Relaxed surfaces of LiMgMnGaIn13As16 (P1)

Miller indices refer to the conventional cell with roughly a = 10.5 Å, b = 10.5 Å, c = 10.5 Å, alpha = 109.5°, beta = 109.5°, gamma = 109.5°. A slab's termination, or an adsorbate's site, needn't be the most stable one. Unless it was free, the lattice is the bulk crystal's, which may come from another functional.

A (01-1) slab (32 As, 2 Ga, 26 In, 2 Li, 2 Mg and 2 Mn atoms, net moment 8.1 μB), relaxed in r2SCAN+rVV10 with the first 33 atoms held:
66
Lattice="10.4413 0 0 -3.4804 9.8676 0 0 0 29.3733" pbc="T T F"
As 7.729 7.418 11.368
As 7.945 0.027 11.483
As 4.375 2.47 11.52
In 7.014 2.498 11.473
As 0.893 4.921 11.47
In 3.52 4.948 11.457
In -0.013 7.387 11.494
Mn 6.953 9.838 11.484
As 0.807 1.176 13.51
In 3.423 1.239 13.65
In -0.021 3.676 13.6
As 7.815 3.678 13.648
In 6.975 6.138 13.574
As 4.347 6.16 13.629
As 0.874 8.646 13.617
In 3.521 8.66 13.617
In 0.002 0.018 15.733
Mg 6.947 2.43 15.724
As 7.818 7.406 15.726
As 7.837 0.025 15.759
As 0.816 4.947 15.764
In 3.425 4.91 15.761
In -0.006 7.444 15.774
As 4.31 2.395 15.867
As 0.971 1.237 17.88
Ga 3.438 1.235 17.887
In 0.014 3.704 17.941
Li 5.209 3.704 17.89
As 7.805 3.68 17.867
In 6.972 6.202 17.912
In 3.459 8.651 17.862
As 0.816 8.77 17.893
As 4.287 6.127 17.99
As 4.24 2.306 6.947
As 0.825 4.691 6.852
As 4.15 9.799 6.944
As 7.759 7.308 7.251
Mg -0.086 6.982 7.497
In 3.269 4.612 7.643
In 6.711 2.247 7.698
In 6.591 9.602 7.691
In 0.062 3.806 9.189
In 3.54 1.293 9.289
As 4.482 6.208 9.341
Ga 6.965 6.212 9.28
As 0.88 8.61 9.301
Li -1.702 8.653 9.319
In 3.527 8.7 9.302
As 7.843 3.884 9.362
As 0.84 1.251 9.514
As 4.248 2.519 19.91
As 7.854 0.021 20.003
As 1.006 4.999 20.013
As -2.596 7.444 20.049
In 0.05 0.078 20.103
In 6.951 2.502 20.13
Mn 3.513 4.96 20.142
In 0.043 7.462 20.099
In 3.222 0.892 21.683
In -0.238 3.429 21.674
In 6.685 5.795 21.701
In 3.244 8.256 21.686
As 4.193 5.947 22.339
As 0.748 1.134 22.435
As 0.763 8.499 22.441
As 7.713 3.528 22.452

A (01-1) slab (32 As, 2 Ga, 26 In, 2 Li, 2 Mg and 2 Mn atoms, net moment 8.2 μB), relaxed in r2SCAN+rVV10 with the first 32 atoms held:
66
Lattice="10.4413 0 0 -3.4804 9.8676 0 0 0 29.4579" pbc="T T F"
In -0.002 3.716 11.522
As 4.471 6.17 11.541
Ga 6.938 6.167 11.547
As 0.864 8.612 11.527
In 3.511 1.267 11.572
As 7.797 3.835 11.553
Li -1.732 8.637 11.551
In 3.514 8.636 11.601
As 0.827 1.192 11.651
As 7.729 7.418 13.582
As 7.945 0.027 13.697
As 4.375 2.47 13.734
In 7.014 2.498 13.687
As 0.893 4.921 13.683
In 3.52 4.948 13.671
In -0.013 7.387 13.708
Mn 6.953 9.838 13.698
As 0.807 1.176 15.724
In -0.021 3.676 15.814
In 6.975 6.138 15.788
As 4.347 6.16 15.843
As 0.874 8.646 15.831
In 3.521 8.66 15.831
In 3.423 1.239 15.864
As 7.815 3.678 15.862
In 0.002 0.018 17.947
Mg 6.947 2.43 17.938
As 7.818 7.406 17.94
As 7.837 0.025 17.973
As 0.816 4.947 17.978
In 3.425 4.91 17.975
In -0.006 7.444 17.988
As 0.761 8.487 6.915
As 0.747 1.028 7.02
As 7.763 3.564 7.008
As 4.244 6.057 7.004
In 3.261 0.85 7.706
In 3.193 8.344 7.716
In -0.182 3.344 7.765
In 6.71 5.822 7.76
Mg 0.048 7.45 9.229
In 10.439 0.001 9.34
In 7 2.565 9.339
In 3.514 4.982 9.32
As 4.368 2.493 9.413
As 0.895 5.007 9.428
As 7.815 0.057 9.458
As -2.589 7.348 9.546
As 4.314 2.403 18.063
As 0.991 1.294 20.086
Ga 3.467 1.3 20.113
Li 5.253 3.734 20.079
As 7.871 3.712 20.076
As 0.855 8.837 20.078
In 0.086 3.794 20.243
As 4.273 6.142 20.201
In 6.999 6.24 20.207
In 3.514 8.703 20.162
In 6.868 2.04 21.815
In -0.284 7.244 21.781
In 6.786 9.58 21.782
Mn 3.254 4.646 21.891
As 4.283 2.427 22.152
As 0.928 5.046 22.407
As 7.696 7.275 22.552
As 4.298 9.626 22.553

A (001) slab (32 As, 2 Ga, 26 In, 2 Li, 2 Mg and 2 Mn atoms, net moment 8.1 μB), relaxed in r2SCAN+rVV10 with the first 33 atoms held:
66
Lattice="10.4413 0 0 -3.5003 9.8739 0 0 0 29.4647" pbc="T T F"
As 0.836 1.227 11.546
In 0.033 3.734 11.535
In 3.445 1.243 11.579
Li 5.229 3.69 11.56
As 7.825 3.682 11.593
As 4.249 6.059 11.6
In 6.948 6.184 11.565
As 0.866 8.645 11.561
In 3.494 8.609 11.608
As 7.834 0.028 13.701
Mg 6.967 2.45 13.746
As 4.33 2.592 13.705
As 0.991 4.914 13.702
Ga 3.458 4.92 13.701
As -2.588 7.394 13.714
In 0.039 7.37 13.697
In 6.94 9.862 13.727
As 4.316 6.091 15.718
In 3.443 1.248 15.814
In 0.022 3.662 15.831
As 7.857 3.681 15.812
In 6.959 6.124 15.837
In 3.534 8.607 15.811
As 0.895 8.662 15.811
As 0.827 1.158 15.938
In 7.022 2.442 17.95
In 3.494 4.918 17.926
In 0.031 7.39 17.933
As 4.465 9.851 17.946
Mn 0.012 0.006 17.994
As 4.374 2.449 17.962
As 0.877 4.895 17.982
As -2.654 7.496 17.96
As 0.79 1.121 7.007
As 7.771 3.528 6.983
As 0.734 8.483 7.012
As 4.202 5.94 7.109
In 6.695 5.773 7.748
In 3.266 0.896 7.765
In -0.185 3.418 7.763
In 3.215 8.231 7.756
In 0.033 0.042 9.303
In 7.031 2.497 9.308
Mn 3.541 5.019 9.342
In 0.026 7.422 9.342
As 4.343 2.605 9.419
As 1.032 4.983 9.441
As -2.616 7.423 9.421
As 4.347 9.856 9.441
As 0.828 1.211 20.032
As 7.883 3.757 20.091
As 4.326 6.169 20.088
As 0.89 8.612 20.149
Li -1.696 8.679 20.11
In 3.541 8.693 20.148
In 3.545 1.271 20.199
In 6.943 6.222 20.203
In 0.077 3.782 20.281
Ga 6.662 9.625 21.682
In 6.776 2.138 21.783
In 3.229 4.556 21.851
Mg -0.09 7.032 21.988
As -2.663 7.569 22.302
As 4.387 9.743 22.449
As 4.292 2.272 22.534
As 0.779 4.702 22.623

A (010) slab (32 As, 2 Ga, 26 In, 2 Li, 2 Mg and 2 Mn atoms, net moment 8.1 μB), relaxed in r2SCAN+rVV10 with the first 33 atoms held:
66
Lattice="10.4413 0 0 3.4606 9.8752 0 0 0 29.4348" pbc="T T F"
As 4.445 4.963 11.54
As 11.286 2.443 11.566
In 3.494 2.519 11.582
Li 8.69 2.475 11.557
Mn 6.933 4.936 11.589
As 7.748 7.293 11.557
In 10.364 7.445 11.573
Mg 3.446 9.836 11.578
As 7.79 0.068 11.68
As 7.709 3.626 13.627
As 4.451 1.234 13.689
Ga 6.918 1.238 13.694
In 10.409 3.719 13.718
In 3.501 6.194 13.676
As 11.296 6.187 13.688
In 6.943 8.639 13.671
As 4.337 8.666 13.678
As 7.777 0.078 15.717
As 0.873 2.465 15.841
In 3.5 2.468 15.812
In 6.955 4.896 15.839
As 4.327 4.955 15.847
As 7.798 7.394 15.816
In 10.415 7.455 15.807
In 13.881 9.867 15.805
In 6.994 1.257 17.942
As 4.355 1.285 17.989
As 7.795 3.731 18.006
In 10.401 3.689 17.984
In 3.405 6.177 17.995
As 11.237 6.198 17.965
In 6.952 8.686 17.951
As 4.267 8.716 18.056
As 7.711 0.203 7.039
As 11.166 2.642 6.991
As 4.244 5.059 6.988
As 7.716 7.551 7.004
In 3.216 2.786 7.717
In 10.201 7.77 7.728
In 10.218 0.332 7.757
In 6.717 5.274 7.752
In 10.486 3.701 9.324
In 3.535 6.137 9.31
In 6.945 8.561 9.341
As 4.317 1.197 9.45
In 6.942 1.198 9.371
As 7.813 3.731 9.54
As 11.334 6.193 9.453
As 4.33 8.623 9.472
As 7.963 0.006 20.051
As 0.817 2.314 20.078
Li 5.238 7.335 20.08
As 7.822 7.357 20.103
In 3.442 2.442 20.209
As 4.346 4.947 20.173
In 10.482 7.427 20.196
Mn 3.468 9.829 20.176
Mg 7.025 4.829 20.281
Ga 3.129 6.412 21.678
In 6.802 1.598 21.776
In 10.206 4.002 21.775
In 6.793 9.054 21.814
As 4.191 8.573 22.186
As 4.279 1.461 22.543
As 11.308 6.3 22.463
As 7.775 3.832 22.594

A (1-10) slab (32 As, 2 Ga, 26 In, 2 Li, 2 Mg and 2 Mn atoms, net moment 8.1 μB), relaxed in r2SCAN+rVV10 with the first 33 atoms held:
66
Lattice="10.464 0 0 -3.5028 9.8596 0 0 0 29.3667" pbc="T T F"
As 0.832 1.197 11.373
In 3.514 1.236 11.425
As 0.818 8.552 11.37
In 3.469 8.65 11.415
In 0.021 3.727 11.487
As 7.854 3.682 11.491
As 4.348 6.171 11.483
In 6.97 6.156 11.45
Li -1.751 8.633 11.478
In 10.437 0.019 13.63
As 4.362 2.463 13.601
As 0.857 4.95 13.626
As -2.579 7.398 13.606
Mg 0.047 7.382 13.609
As 4.314 9.847 13.608
In 6.983 2.472 13.655
In 3.466 4.938 13.652
In 6.937 6.15 15.744
As 0.867 8.618 15.712
In 3.548 1.224 15.771
As 0.912 1.259 15.757
In 0.02 3.726 15.77
As 7.833 3.662 15.845
As 4.316 6.142 15.842
In 3.467 8.642 15.798
As -2.599 7.441 17.842
In -0.01 0.045 17.885
As 7.824 0.148 17.886
Ga 7.013 2.497 17.86
As 4.498 2.576 17.855
Mn 3.519 4.924 17.861
As 1.025 4.957 17.868
In 0.046 7.403 17.867
As 7.746 3.571 6.94
As 0.747 1.119 7.029
As 4.289 6.062 6.95
As 0.707 8.354 7.082
In 3.217 0.824 7.703
In -0.237 3.413 7.698
In 6.771 5.852 7.697
In 3.24 8.317 7.724
Mn 0.08 0.064 9.193
In 3.49 5.009 9.247
As 8.026 0.036 9.342
As 4.381 2.519 9.309
In 7.028 2.48 9.254
Ga 0.024 7.441 9.264
As -2.503 7.529 9.317
As 0.846 5.09 9.376
As 4.35 6.222 19.819
As 7.854 3.648 19.897
As 0.912 1.278 20.024
In 0.035 3.779 20.03
Li 5.302 3.77 20.032
In 7.047 6.212 20.035
As 0.932 8.686 20.007
In 3.549 1.307 20.088
In 3.577 8.773 20.151
In 3.145 4.744 21.681
In -0.263 7.116 21.683
In 6.726 9.507 21.733
Mg 6.968 2.11 21.829
As 4.414 2.545 22.239
As 0.678 4.809 22.41
As 7.721 7.195 22.4
As 4.284 9.646 22.512

A (10-1) slab (32 As, 2 Ga, 26 In, 2 Li, 2 Mg and 2 Mn atoms, net moment 8 μB), relaxed in r2SCAN+rVV10 with the first 32 atoms held:
66
Lattice="10.4634 0 0 -3.4873 9.8785 0 0 0 29.3908" pbc="T T F"
In -0.001 3.689 11.446
As 6.102 8.64 11.446
In 3.456 1.245 11.478
As 6.079 1.242 11.459
In 6.966 6.134 11.468
As -0.871 6.172 11.485
In 3.446 8.628 11.515
In 6.914 2.441 13.631
As 9.542 2.422 13.578
In 3.444 4.865 13.581
As 6.074 4.923 13.617
In -0.022 7.427 13.631
As 2.599 7.363 13.648
As 2.629 0.045 13.695
In 6.961 9.83 13.654
Ga 3.452 1.203 15.712
As 5.937 1.215 15.744
In -0.018 3.649 15.696
As 2.648 3.556 15.747
As -0.891 6.138 15.742
In 6.941 6.175 15.782
In 3.451 8.654 15.787
As 6.091 8.673 15.841
As 2.535 0.022 17.736
Mg 3.493 4.93 17.839
As 9.585 2.328 17.866
Li 1.713 2.446 17.871
In 6.928 2.468 17.853
As 6.056 4.919 17.891
As 2.603 7.344 17.869
In 0.005 7.422 17.854
Mn 6.971 9.837 17.857
As 6.229 1.414 6.872
As -0.974 6.36 6.962
As 6.161 8.499 7.074
As 2.618 3.806 7.215
In 3.631 8.966 7.601
In 3.768 1.506 7.698
In 0.062 4.096 7.7
Ga 7.193 6.413 7.729
In 6.959 2.431 9.246
Mn 3.445 4.884 9.238
Mg 6.963 9.821 9.212
As 6.007 4.917 9.272
Li 5.185 7.341 9.346
In -0.068 7.386 9.266
As 9.569 2.372 9.354
As 2.591 7.273 9.351
As -0.932 9.851 9.377
As 2.638 3.752 11.324
As 6.075 8.602 19.818
As 6.066 1.164 19.982
As 2.556 3.648 19.955
As -0.923 6.141 19.979
In 3.431 1.14 20.081
In -0.096 3.636 20.132
In 6.906 6.11 20.086
In 3.445 8.55 20.064
In 0.167 0.267 21.611
In 7.149 2.779 21.703
In 3.69 5.238 21.669
In 0.236 7.701 21.699
As 2.657 0.095 22.381
As -0.825 2.543 22.426
As 6.173 5.074 22.427
As 2.725 7.535 22.42

A (100) slab (32 As, 2 Ga, 26 In, 2 Li, 2 Mg and 2 Mn atoms, net moment 8.1 μB), relaxed in r2SCAN+rVV10 with the first 33 atoms held:
66
Lattice="10.464 0 0 3.5081 9.8711 0 0 0 29.3402" pbc="T T F"
As 8.001 3.721 11.386
In 3.519 6.121 11.434
As 4.415 1.245 11.474
In 7.051 1.239 11.512
Ga 10.516 3.685 11.457
As 11.332 6.034 11.497
Li 8.763 6.167 11.481
As 4.364 8.619 11.498
In 6.984 8.653 11.481
As 11.327 2.53 13.503
In 10.473 0.039 13.638
In 3.493 2.477 13.591
As 4.397 4.938 13.613
In 7.02 4.902 13.61
As 7.935 7.39 13.616
Mg 10.56 7.385 13.631
As 11.381 9.823 13.616
As 4.407 1.206 15.702
In 7.051 1.208 15.747
In 10.534 3.717 15.731
As 11.371 6.18 15.744
As 7.904 3.698 15.771
In 3.516 6.197 15.768
In 6.986 8.614 15.767
As 4.366 8.695 15.824
As 0.882 2.349 17.863
In 3.564 2.414 17.855
As 4.412 4.912 17.884
In 7.033 4.963 17.903
In 10.534 7.421 17.878
Mn 3.568 9.832 17.889
As 11.538 9.855 17.864
As 7.883 7.455 17.971
As 11.317 6.283 6.905
As 4.248 1.391 6.958
As 7.768 3.859 7.019
As 4.292 8.784 6.97
In 6.742 1.587 7.693
In 10.251 4.04 7.706
In 3.332 6.464 7.7
In 6.774 8.98 7.706
Mn 7.101 4.831 9.227
In 10.556 7.301 9.229
In 3.539 2.475 9.28
As 7.865 7.255 9.337
In 3.554 9.847 9.283
As 4.585 4.898 9.357
As 11.384 9.815 9.367
As 0.893 2.479 9.487
As 4.545 8.57 19.812
As 4.407 1.099 20.021
Li 1.855 1.167 20.016
As 7.88 3.662 20.041
As 11.441 6.115 20.005
Ga 7.08 8.601 20.027
In 7.061 1.135 20.053
In 10.516 3.641 20.109
In 3.627 6.058 20.166
In 10.225 7.711 21.639
In 10.218 0.147 21.665
In 6.733 5.328 21.711
Mg 3.525 2.773 21.846
As 0.963 2.382 22.223
As 7.701 7.691 22.226
As 7.757 0.088 22.411
As 4.307 5.119 22.51
